Relaxed crystal structures

CuCd3 (P42/mnm), relaxed in r2SCAN:
{"group": "P4_2/mnm", "cell": {"a": 6.859, "c": 6.819}, "sites": [["Cu", "4f", 0.1277, 0.1277, 0], ["Cd", "4c", 0, 0.5, 0], ["Cd", "8j", 0.3414, 0.3414, 0.2355]]}
